Relaxed surfaces of As (R-3m)

Miller indices refer to the conventional cell with roughly a = 3.7 Å, c = 24.6 Å. A slab's termination, or an adsorbate's site, needn't be the most stable one. Unless it was free, the lattice is the bulk crystal's, which may come from another functional.

A (0001) slab (As8), relaxed in r2SCAN+rVV10:
8
Lattice="3.6433 0 0 -1.8217 3.1552 0 0 0 27.4854" pbc="T T F"
As 0 0 6.85
As 1.822 1.052 8.188
As 0 2.103 10.894
As 0 0 12.23
As 0 2.103 15.255
As 0 0 16.591
As 1.822 1.052 19.297
As 0 2.103 20.636

A (0001) slab (As8), relaxed in r2SCAN+rVV10:
8
Lattice="3.6433 0 0 -1.8217 3.1552 0 0 0 27.9133" pbc="T T F"
As 0 0 6.9
As 1.822 1.052 8.252
As 0 0 11.36
As 1.822 1.052 12.692
As 0 2.103 15.221
As 0 0 16.554
As 0 2.103 19.662
As 0 0 21.013
